Relaxed structures: Fm-3m Ag(111) on Fm-3m YB12(111)

13 cells of Ag(111) on 4 of YB12(111), with [4-1-3] along [10-1]; the film is strained by +1.7% and +1.7% in the plane and −1.2% along its normal. The learned potential PET-MAD placed the film on the substrate, for up to three pairs of terminations. DFT then relaxed up to 6 Å on each side of the interface, with the rest of the substrate held and the rest of the film rigid, and the same atoms of each slab alone.

The interface (Ag65B144Y12), relaxed in r2SCAN+rVV10:
221
Lattice="10.5893 0 0 -5.2946 9.1706 0 0 0 35.84" pbc="T T F"
B 2.647 0.614 6.604
B 7.942 0.614 6.604
B 1.851 1.995 6.61
B 3.446 1.992 6.607
B 7.146 1.995 6.61
B 8.74 1.992 6.607
B 0 5.2 6.604
B 5.294 5.2 6.604
B -0.796 6.58 6.61
B 0.798 6.578 6.607
B 4.499 6.58 6.61
B 6.093 6.578 6.607
Y 5.29 0.004 7.119
Y 10.585 0.004 7.119
Y 2.643 4.589 7.119
Y 7.938 4.589 7.119
B -0.866 2.559 7.819
B 0.867 2.565 7.818
B 4.428 2.559 7.819
B 6.161 2.565 7.818
B -0.003 4.062 7.814
B 5.291 4.062 7.814
B -3.514 7.144 7.819
B 1.781 7.144 7.819
B -1.781 7.15 7.818
B 3.514 7.15 7.818
B -2.651 8.648 7.814
B 2.644 8.648 7.814
B 1.747 0.019 9.269
B 3.543 0.019 9.269
B 7.042 0.019 9.269
B 8.838 0.019 9.269
B 0.889 1.506 9.269
B 4.4 1.505 9.27
B 6.184 1.506 9.269
B 9.695 1.505 9.27
B 1.789 3.057 9.277
B 3.504 3.057 9.274
B 7.084 3.057 9.277
B 8.799 3.057 9.274
B -0.9 4.605 9.269
B 0.896 4.604 9.269
B 4.394 4.605 9.269
B 6.19 4.604 9.269
B -1.758 6.091 9.269
B 1.753 6.09 9.27
B 3.537 6.091 9.269
B 7.048 6.09 9.27
B -0.858 7.642 9.277
B 0.857 7.642 9.274
B 4.436 7.642 9.277
B 6.151 7.642 9.274
B 0 2.028 10.725
B 5.294 2.028 10.725
B -0.892 3.574 10.725
B 0.891 3.574 10.727
B 4.403 3.574 10.725
B 6.186 3.574 10.727
B -2.648 6.613 10.725
B 2.647 6.613 10.725
B -3.539 8.159 10.725
B -1.756 8.159 10.727
B 1.755 8.159 10.725
B 3.539 8.159 10.727
Y 2.647 1.528 11.412
Y 7.942 1.528 11.412
Y 0 6.114 11.412
Y 5.295 6.114 11.412
B 0 1.033 12.113
B 5.295 1.033 12.113
B -1.753 4.069 12.113
B 1.753 4.069 12.113
B 3.542 4.069 12.113
B 7.048 4.069 12.113
B -2.647 5.618 12.113
B 2.647 5.618 12.113
B -4.4 8.654 12.113
B -0.894 8.654 12.113
B 0.894 8.654 12.113
B 4.4 8.654 12.113
B 1.789 0 13.574
B 3.506 0 13.574
B 7.083 0 13.574
B 8.8 0 13.574
B -0.894 1.549 13.574
B 0.894 1.549 13.574
B 4.4 1.549 13.574
B 6.189 1.549 13.574
B -1.753 3.036 13.574
B 1.753 3.036 13.574
B 3.542 3.036 13.574
B 7.048 3.036 13.574
B -0.858 4.585 13.574
B 0.859 4.585 13.574
B 4.436 4.585 13.574
B 6.153 4.585 13.574
B -3.542 6.134 13.574
B -1.753 6.134 13.574
B 1.753 6.134 13.574
B 3.542 6.134 13.574
B -4.4 7.621 13.574
B -0.894 7.621 13.574
B 0.894 7.621 13.574
B 4.4 7.621 13.574
B 4.365 0.469 15.03
B 6.167 0.497 15.022
B 9.682 0.521 15.033
B 0.864 0.57 15.031
B 7.921 3.542 15.05
B 2.698 3.564 15.026
B -1.73 5.062 15.047
B 1.783 5.12 15.032
B 3.565 5.109 15.034
B 7.067 5.112 15.04
B -0.022 8.123 15.028
B 5.303 8.157 15.029
Y -0.017 3.058 15.741
Y 5.313 3.064 15.743
Y -2.64 7.624 15.732
Y 2.656 7.646 15.732
B 3.452 0.92 16.432
B 7.05 0.984 16.39
B 8.827 1.024 16.436
B 1.712 1.147 16.418
B 2.767 2.548 16.405
B 4.433 5.59 16.427
B 6.199 5.619 16.447
B 0.93 5.664 16.43
B -0.057 7.128 16.42
B 5.289 7.148 16.406
B 7.903 2.54 16.46
B -0.842 5.54 16.457
B 1.739 3.016 17.738
B -3.44 9.165 17.728
B 4.41 1.584 17.775
B 6.142 1.55 17.796
B 0.877 4.524 17.79
B 0.955 7.594 17.789
B -4.332 7.665 17.805
B -0.852 1.511 17.905
B -1.746 3.032 17.936
B 3.548 3.104 17.936
B 7.038 3.083 17.95
B -0.878 4.523 17.945
B 4.413 4.571 17.904
B 6.189 4.579 17.937
B -3.459 6.136 17.904
B -1.745 6.125 17.901
B 3.541 6.159 17.866
B -0.867 7.672 17.916
B 4.41 7.658 17.904
B 1.781 9.115 17.872
B 3.516 9.126 17.876
B 0.844 1.493 17.954
B 1.82 6.093 17.957
B -1.69 9.143 17.954
Ag 7.99 4.478 19.837
Ag 7.22 1.572 19.865
Ag 0.286 5.183 19.94
Ag 5.896 6.579 19.882
Ag 1.519 0.218 19.984
Ag 4.346 0.929 20.008
Ag 2.285 2.976 19.982
Ag 5.134 3.764 20.032
Ag -1.74 7.246 20.049
Ag 1.076 7.97 20.032
Ag -0.583 2.331 20.062
Ag 3.09 5.804 20.074
Ag 3.965 8.681 20.082
Ag -0.126 0.688 22.329
Ag 2.707 1.377 22.321
Ag 5.571 2.093 22.281
Ag 8.37 2.81 22.274
Ag 0.672 3.509 22.29
Ag 3.51 4.18 22.324
Ag 6.387 4.938 22.266
Ag -1.371 5.581 22.283
Ag 1.463 6.321 22.316
Ag 4.347 7.017 22.313
Ag -3.414 7.728 22.274
Ag -0.56 8.449 22.322
Ag 2.287 9.169 22.297
Ag 5.956 0.438 24.619
Ag 8.807 1.143 24.619
Ag 1.069 1.849 24.619
Ag 3.92 2.554 24.619
Ag 6.771 3.26 24.619
Ag -0.967 3.965 24.619
Ag 1.883 4.671 24.619
Ag 4.734 5.376 24.619
Ag -3.004 6.082 24.619
Ag -0.153 6.787 24.619
Ag 2.698 7.492 24.619
Ag 5.549 8.198 24.619
Ag -2.189 8.903 24.619
Ag 1.48 0.202 26.936
Ag 4.331 0.908 26.936
Ag 7.182 1.613 26.936
Ag -0.556 2.318 26.936
Ag 2.295 3.024 26.936
Ag 5.146 3.729 26.936
Ag 7.997 4.435 26.936
Ag 0.258 5.14 26.936
Ag 3.109 5.846 26.936
Ag 5.96 6.551 26.936
Ag -1.778 7.256 26.936
Ag 1.073 7.962 26.936
Ag 3.924 8.667 26.936
Ag -0.151 0.674 29.261
Ag 2.7 1.379 29.261
Ag 5.551 2.085 29.261
Ag 8.402 2.79 29.261
Ag 0.664 3.495 29.261
Ag 3.514 4.201 29.261
Ag 6.365 4.906 29.261
Ag -1.373 5.612 29.261
Ag 1.478 6.317 29.261
Ag 4.329 7.023 29.261
Ag -3.409 7.728 29.261
Ag -0.558 8.434 29.261
Ag 2.293 9.139 29.261

The strained slab of Fm-3m Ag(111) alone (Ag65), relaxed in r2SCAN+rVV10:
65
Lattice="10.5893 0 0 -5.2946 9.1706 0 0 0 22.4" pbc="T T F"
Ag 1.497 0.226 6.593
Ag 4.348 0.933 6.593
Ag 7.2 1.638 6.593
Ag -0.538 2.342 6.593
Ag 2.311 3.048 6.593
Ag 5.163 3.754 6.593
Ag -2.575 4.459 6.594
Ag 0.276 5.165 6.593
Ag 3.126 5.87 6.593
Ag 5.977 6.575 6.594
Ag -1.761 7.281 6.593
Ag 1.09 7.987 6.593
Ag 3.941 8.692 6.594
Ag -0.134 0.688 8.892
Ag 2.716 1.395 8.892
Ag 5.568 2.098 8.891
Ag 8.419 2.805 8.891
Ag 0.68 3.511 8.891
Ag 3.532 4.216 8.891
Ag 6.382 4.92 8.891
Ag -1.356 5.627 8.891
Ag 1.495 6.332 8.891
Ag 4.345 7.037 8.891
Ag -3.393 7.743 8.891
Ag -0.542 8.448 8.891
Ag 2.309 9.154 8.891
Ag 5.978 0.453 11.197
Ag 8.829 1.159 11.197
Ag 1.091 1.864 11.197
Ag 3.942 2.57 11.197
Ag 6.793 3.275 11.197
Ag -0.946 3.98 11.197
Ag 1.905 4.686 11.197
Ag 4.756 5.391 11.197
Ag -2.982 6.097 11.197
Ag -0.131 6.802 11.197
Ag 2.72 7.508 11.197
Ag 5.571 8.213 11.197
Ag -2.167 8.918 11.197
Ag 1.502 0.217 13.514
Ag 4.353 0.923 13.514
Ag 7.204 1.628 13.514
Ag -0.534 2.334 13.514
Ag 2.317 3.039 13.514
Ag 5.167 3.744 13.514
Ag 8.018 4.45 13.514
Ag 0.28 5.155 13.514
Ag 3.131 5.861 13.514
Ag 5.982 6.566 13.514
Ag -1.756 7.272 13.514
Ag 1.095 7.977 13.514
Ag 3.946 8.682 13.514
Ag -0.129 0.689 15.838
Ag 2.722 1.394 15.838
Ag 5.573 2.1 15.838
Ag 8.424 2.805 15.838
Ag 0.685 3.511 15.838
Ag 3.536 4.216 15.838
Ag 6.387 4.921 15.838
Ag -1.351 5.627 15.838
Ag 1.5 6.332 15.838
Ag 4.351 7.038 15.838
Ag -3.387 7.743 15.838
Ag -0.536 8.449 15.838
Ag 2.315 9.154 15.838

The interface (Ag65B144Y12), relaxed in r2SCAN+rVV10:
221
Lattice="10.5893 0 0 -5.2946 9.1706 0 0 0 36" pbc="T T F"
B 0.626 1.36 6.555
B 5.921 1.36 6.555
B -1.157 4.444 6.554
B 4.138 4.444 6.554
B -2.021 5.945 6.555
B 3.274 5.945 6.555
B -3.804 9.03 6.554
B 1.49 9.03 6.554
B 4.185 1.399 6.779
B 9.479 1.399 6.779
B 1.514 2.82 6.849
B 6.808 2.82 6.849
B 3.322 2.916 6.79
B 8.616 2.916 6.79
B 0.552 4.482 6.841
B 5.847 4.482 6.841
B 1.537 5.984 6.779
B 6.832 5.984 6.779
B -1.134 7.405 6.849
B 4.161 7.405 6.849
B 0.674 7.501 6.79
B 5.969 7.501 6.79
B -2.095 9.068 6.841
B 3.2 9.068 6.841
B 0.048 2.038 8.162
B 5.343 2.038 8.162
B -0.855 3.621 8.167
B 4.44 3.621 8.167
B -2.599 6.624 8.162
B 2.695 6.624 8.162
B -3.502 8.206 8.167
B 1.793 8.206 8.167
B 0.886 3.568 8.282
B 6.181 3.568 8.282
B -1.761 8.153 8.282
B 3.534 8.153 8.282
Y 2.624 1.516 8.932
Y 7.918 1.516 8.932
Y -0.024 6.101 8.932
Y 5.271 6.101 8.932
B 0.009 1.037 9.582
B 5.304 1.037 9.582
B -1.744 4.088 9.584
B 1.773 4.08 9.626
B 3.551 4.088 9.584
B 7.068 4.08 9.626
B -2.638 5.622 9.582
B 2.656 5.622 9.582
B -4.391 8.673 9.584
B -0.874 8.665 9.626
B 0.903 8.673 9.584
B 4.421 8.665 9.626
B 1.789 0 11.054
B 3.506 0 11.054
B 7.083 0 11.054
B 8.8 0 11.054
B -0.894 1.549 11.054
B 0.894 1.549 11.054
B 4.4 1.549 11.054
B 6.189 1.549 11.054
B -1.753 3.036 11.054
B 1.753 3.036 11.054
B 3.542 3.036 11.054
B 7.048 3.036 11.054
B -0.858 4.585 11.054
B 0.859 4.585 11.054
B 4.436 4.585 11.054
B 6.153 4.585 11.054
B -3.542 6.134 11.054
B -1.753 6.134 11.054
B 1.753 6.134 11.054
B 3.542 6.134 11.054
B -4.4 7.621 11.054
B -0.894 7.621 11.054
B 0.894 7.621 11.054
B 4.4 7.621 11.054
B 0.894 0.516 12.515
B 4.4 0.516 12.515
B 6.189 0.516 12.515
B 9.695 0.516 12.515
B 2.647 3.553 12.515
B 7.942 3.553 12.515
B -1.753 5.102 12.515
B 1.753 5.102 12.515
B 3.542 5.102 12.515
B 7.048 5.102 12.515
B 0 8.138 12.515
B 5.295 8.138 12.515
Y 0 3.057 13.216
Y 5.295 3.057 13.216
Y -2.647 7.642 13.216
Y 2.647 7.642 13.216
B 1.753 1.015 13.903
B 3.537 1.013 13.909
B 7.051 1.011 13.901
B 8.831 1.012 13.905
B 2.641 2.567 13.905
B 7.949 2.569 13.907
B -0.894 5.595 13.922
B 0.89 5.602 13.922
B 4.396 5.601 13.907
B 6.185 5.606 13.903
B -0.004 7.154 13.921
B 5.291 7.152 13.906
B 0.859 1.539 15.349
B 6.154 1.536 15.34
B -0.857 1.542 15.351
B 4.439 1.536 15.357
B -1.763 3.093 15.392
B 1.759 3.091 15.37
B 3.532 3.083 15.369
B 7.048 3.094 15.352
B -0.895 4.585 15.414
B 0.899 4.576 15.398
B 4.392 4.575 15.368
B 6.189 4.579 15.363
B -3.509 6.12 15.367
B -1.794 6.123 15.368
B 1.783 6.126 15.387
B 3.5 6.12 15.365
B -4.406 7.672 15.372
B -0.888 7.67 15.395
B 0.888 7.677 15.391
B 4.402 7.674 15.362
B -3.542 9.163 15.367
B -1.746 9.161 15.39
B 1.749 9.167 15.383
B 3.545 9.161 15.374
B 2.632 0.499 16.833
B 7.953 0.518 16.831
B 1.773 2.033 16.813
B 3.518 2.018 16.81
B 7.088 2.028 16.79
B 8.851 2.028 16.825
B 5.29 5.117 16.811
B 4.406 6.635 16.822
B 6.169 6.618 16.82
B 0.027 5.089 16.881
B -0.895 6.599 16.855
B 0.88 6.641 16.862
Y -0.006 0.01 17.445
Y 5.263 0.034 17.502
Y 2.675 4.612 17.501
Y 7.929 4.564 17.496
B 6.127 2.586 18.027
B -0.788 2.547 18.108
B 0.888 2.553 18.148
B 4.473 2.569 18.07
B 5.294 4.016 18.064
B 3.491 7.204 18.122
B -2.695 8.589 18.117
B 0.063 4.019 18.213
B -3.532 7.122 18.16
B -1.858 7.119 18.155
B 1.798 7.215 18.167
B 2.65 8.665 18.17
Ag -0.1 6.053 20.036
Ag 8.936 0.546 20.121
Ag 1.209 1.038 20.116
Ag 5.463 7.469 20.063
Ag 3.995 1.878 20.197
Ag 6.788 2.513 20.208
Ag -1.156 3.401 20.222
Ag 1.705 3.78 20.218
Ag 4.839 4.61 20.207
Ag -3.007 5.691 20.246
Ag 2.742 6.47 20.235
Ag 1.043 8.753 20.237
Ag -1.852 8.332 20.252
Ag 4.476 0.212 22.541
Ag 7.286 0.921 22.533
Ag -0.484 1.61 22.481
Ag 2.351 2.247 22.523
Ag 7.999 3.785 22.529
Ag 0.27 4.425 22.539
Ag 3.133 5.037 22.531
Ag 5.953 5.855 22.526
Ag -1.693 6.571 22.546
Ag 1.141 7.18 22.538
Ag 3.961 7.96 22.482
Ag -3.754 8.624 22.474
Ag 5.202 3.01 22.58
Ag 2.758 0.659 24.848
Ag 5.609 1.364 24.848
Ag 8.46 2.07 24.848
Ag 0.722 2.775 24.848
Ag 3.573 3.481 24.848
Ag 6.424 4.186 24.848
Ag -1.314 4.891 24.848
Ag 1.537 5.597 24.848
Ag 4.388 6.302 24.848
Ag -3.351 7.008 24.848
Ag -0.5 7.713 24.848
Ag 2.351 8.418 24.848
Ag 5.202 9.124 24.848
Ag 8.871 0.423 27.165
Ag 1.133 1.128 27.165
Ag 3.984 1.834 27.165
Ag 6.835 2.539 27.165
Ag -0.903 3.245 27.165
Ag 1.948 3.95 27.165
Ag 4.799 4.655 27.165
Ag -2.94 5.361 27.165
Ag -0.089 6.066 27.165
Ag 2.762 6.772 27.165
Ag 5.613 7.477 27.165
Ag -2.125 8.183 27.165
Ag 0.726 8.888 27.165
Ag 4.389 0.189 29.489
Ag 7.24 0.894 29.489
Ag -0.498 1.6 29.489
Ag 2.353 2.305 29.489
Ag 5.204 3.011 29.489
Ag 8.055 3.716 29.489
Ag 0.317 4.422 29.489
Ag 3.168 5.127 29.489
Ag 6.019 5.832 29.489
Ag -1.72 6.538 29.489
Ag 1.131 7.243 29.489
Ag 3.982 7.949 29.489
Ag -3.756 8.654 29.489
